Relaxed point defects in HgTe (F-43m)

Each is one defect in a periodic cell, named by the atoms that it adds and removes. Nearby atoms may have rearranged, and its site needn't be the most stable one. Unless it was free, the lattice is the bulk crystal's, which may come from another functional.

One interstitial H atom (HHg4Te4), relaxed in r2SCAN+rVV10 with the lattice free:
9
Lattice="-0.0055 -0.0749 -6.4859 6.5729 -0.0687 -6.4796 -0.0111 -6.5608 -6.561" pbc="T T T"
Hg 3.308 -6.667 -16.289
Te 4.941 -4.772 -14.913
H 2.064 -6.628 -13.047
Hg 5.543 -6.612 -13.031
Hg 3.313 -3.385 -13.011
Te 1.619 -5.301 -11.72
Te 4.946 -2.008 -11.116
Hg 0.934 -3.351 -9.77
Te 1.627 -1.406 -7.825
